Relaxed structures: Fm-3m Cu(110) on Fm-3m Pt(100)

5 cells of Cu(110) on 6 of Pt(100), with [1-11] along [01-3]; the film is strained by +4.6% and −1.4% in the plane and −1.4% along its normal. The learned potential PET-MAD placed the film on the substrate, for up to three pairs of terminations. DFT then relaxed up to 6 Å on each side of the interface, with the rest of the substrate held and the rest of the film rigid, and the same atoms of each slab alone.

The interface (Cu50Pt36), relaxed in r2SCAN+rVV10:
86
Lattice="2.7828 5.5655 0 -5.5655 5.5655 0 0 0 35.84" pbc="T T F"
Pt -1.391 1.393 6.623
Pt -4.173 4.176 6.623
Pt -1.391 4.176 6.623
Pt 1.392 4.176 6.623
Pt -4.173 6.959 6.623
Pt -1.391 6.959 6.623
Pt 0 0 8.536
Pt -2.783 2.783 8.536
Pt 0 2.783 8.536
Pt -2.783 5.565 8.536
Pt 0 5.565 8.536
Pt -2.783 8.348 8.536
Pt -1.392 4.174 10.497
Pt 1.39 4.174 10.497
Pt -4.175 6.957 10.497
Pt -1.392 6.957 10.497
Pt 1.39 6.957 10.497
Pt -1.392 9.74 10.497
Pt 0.014 2.758 12.423
Pt -0.007 5.547 12.445
Pt -2.786 5.564 12.424
Pt -2.764 2.774 12.451
Pt -2.776 8.339 12.463
Pt -2.778 11.104 12.463
Pt -1.354 1.356 14.37
Pt 1.335 4.084 14.411
Pt -4.104 4.182 14.401
Pt -1.374 4.156 14.408
Pt -1.398 6.921 14.392
Pt -4.151 6.925 14.453
Pt 2.7 5.476 16.234
Pt -2.578 2.696 16.273
Pt -0.163 5.569 16.347
Pt -2.654 8.353 16.302
Pt 0.2 2.651 16.741
Pt -2.905 5.487 16.714
Cu -1.365 4.006 18.187
Cu 1.129 4.839 18.244
Cu -0.96 8.552 18.339
Cu -5.151 6.183 18.453
Cu -3.075 7.357 18.452
Cu -1.64 1.74 19.26
Cu -1.003 6.178 19.274
Cu 0.549 2.85 19.485
Cu -3.221 5.092 19.474
Cu -2.705 9.53 19.634
Cu -1.321 3.963 20.68
Cu 0.893 5.118 20.678
Cu -0.733 8.371 20.725
Cu -5.209 6.197 20.806
Cu -2.973 7.285 20.803
Cu -1.58 1.744 21.912
Cu -1.028 6.165 21.913
Cu 0.643 2.876 21.958
Cu -3.255 5.041 21.962
Cu -2.698 9.523 22.024
Cu -1.302 3.954 23.176
Cu 0.918 5.092 23.176
Cu -5.199 6.197 23.22
Cu -2.969 7.281 23.218
Cu -0.74 8.385 23.191
Cu -1.579 1.73 24.438
Cu 0.648 2.843 24.438
Cu -3.248 5.069 24.438
Cu -1.022 6.182 24.438
Cu -2.692 9.521 24.438
Cu -1.299 3.957 25.66
Cu 0.927 5.07 25.66
Cu -5.194 6.183 25.66
Cu -2.968 7.296 25.66
Cu -0.742 8.409 25.66
Cu -1.572 1.734 26.866
Cu 0.654 2.847 26.866
Cu -3.241 5.073 26.866
Cu -1.015 6.186 26.866
Cu -2.685 9.525 26.866
Cu -1.295 3.957 28.167
Cu 0.931 5.07 28.167
Cu -5.191 6.183 28.167
Cu -2.965 7.296 28.167
Cu -0.739 8.41 28.167
Cu -1.576 1.73 29.253
Cu 0.651 2.843 29.253
Cu -3.245 5.069 29.253
Cu -1.019 6.182 29.253
Cu -2.689 9.522 29.253

The strained slab of Fm-3m Cu(110) alone (Cu50), relaxed in r2SCAN+rVV10:
50
Lattice="2.7828 5.5655 0 -5.5655 5.5655 0 0 0 24" pbc="T T F"
Cu -1.268 3.916 6.529
Cu 0.958 5.029 6.529
Cu -5.164 6.142 6.529
Cu -2.938 7.255 6.529
Cu -0.712 8.368 6.529
Cu -1.546 1.69 7.605
Cu 0.68 2.803 7.605
Cu -3.216 5.029 7.605
Cu -0.99 6.142 7.605
Cu -2.659 9.482 7.605
Cu -1.268 3.916 8.923
Cu 0.958 5.029 8.923
Cu -5.164 6.142 8.923
Cu -2.938 7.255 8.923
Cu -0.712 8.368 8.923
Cu -1.547 1.689 10.134
Cu 0.679 2.802 10.134
Cu -3.217 5.029 10.134
Cu -0.991 6.142 10.134
Cu -2.66 9.481 10.134
Cu -1.27 3.915 11.372
Cu 0.956 5.028 11.372
Cu -5.166 6.141 11.372
Cu -2.939 7.255 11.372
Cu -0.713 8.368 11.372
Cu -1.548 1.689 12.613
Cu 0.678 2.802 12.613
Cu -3.218 5.028 12.613
Cu -0.992 6.141 12.613
Cu -2.661 9.481 12.613
Cu -1.268 3.916 13.835
Cu 0.958 5.029 13.835
Cu -5.164 6.142 13.835
Cu -2.938 7.255 13.835
Cu -0.712 8.368 13.835
Cu -1.541 1.693 15.041
Cu 0.685 2.806 15.041
Cu -3.211 5.032 15.041
Cu -0.985 6.145 15.041
Cu -2.655 9.485 15.041
Cu -1.265 3.916 16.342
Cu 0.961 5.029 16.342
Cu -5.161 6.143 16.342
Cu -2.935 7.256 16.342
Cu -0.709 8.369 16.342
Cu -1.545 1.689 17.428
Cu 0.681 2.802 17.428
Cu -3.215 5.028 17.428
Cu -0.989 6.141 17.428
Cu -2.659 9.481 17.428
